Relaxed structures: Fm-3m ThP(100) on P6/mmm YSi2(10-10)

1 cell of ThP(100) on 1 of YSi2(10-10), with [01-1] along [0001]; the film is strained by −1.8% and −4.0% in the plane and +0.7% along its normal. The learned potential PET-MAD placed the film on the substrate, for up to three pairs of terminations. DFT then relaxed up to 6 Å on each side of the interface, with the rest of the substrate held and the rest of the film rigid, and the same atoms of each slab alone.

The interface (4 P, 8 Si, 4 Th and 4 Y atoms), relaxed in r2SCAN+rVV10:
20
Lattice="3.9753 0 0 0 4.0667 0 0 0 38.4" pbc="T T F"
Si 1.988 4.065 7.057
Y 0.001 2.034 8.142
Si 1.989 4.065 9.335
Si 1.989 2.03 10.536
Y 3.974 4.066 11.738
Si 1.988 2.033 12.852
Si 1.988 0 14.026
Y 0 2.034 15.125
Si 1.988 0.002 16.315
Si 1.985 2.035 17.495
Y 3.974 0.002 18.523
Si 1.985 2.036 19.786
Th 3.972 2.037 22.132
P 1.984 0.004 22.564
P 3.971 2.038 25.244
Th 1.983 0.005 25.394
P 1.983 0.005 28.298
Th 3.971 2.039 28.287
Th 1.986 0.002 31.104
P 3.975 2.035 31.316

The strained slab of Fm-3m ThP(100) alone (4 P and 4 Th atoms), relaxed in r2SCAN+rVV10:
8
Lattice="3.9753 0 0 0 4.0667 0 0 0 22.4" pbc="T T F"
P 1.983 0.004 6.68
Th 3.971 2.037 6.948
P 3.969 2.039 9.739
Th 1.981 0.005 9.768
P 1.979 0.005 12.669
Th 3.967 2.039 12.658
Th 1.982 0.003 15.475
P 3.971 2.036 15.687
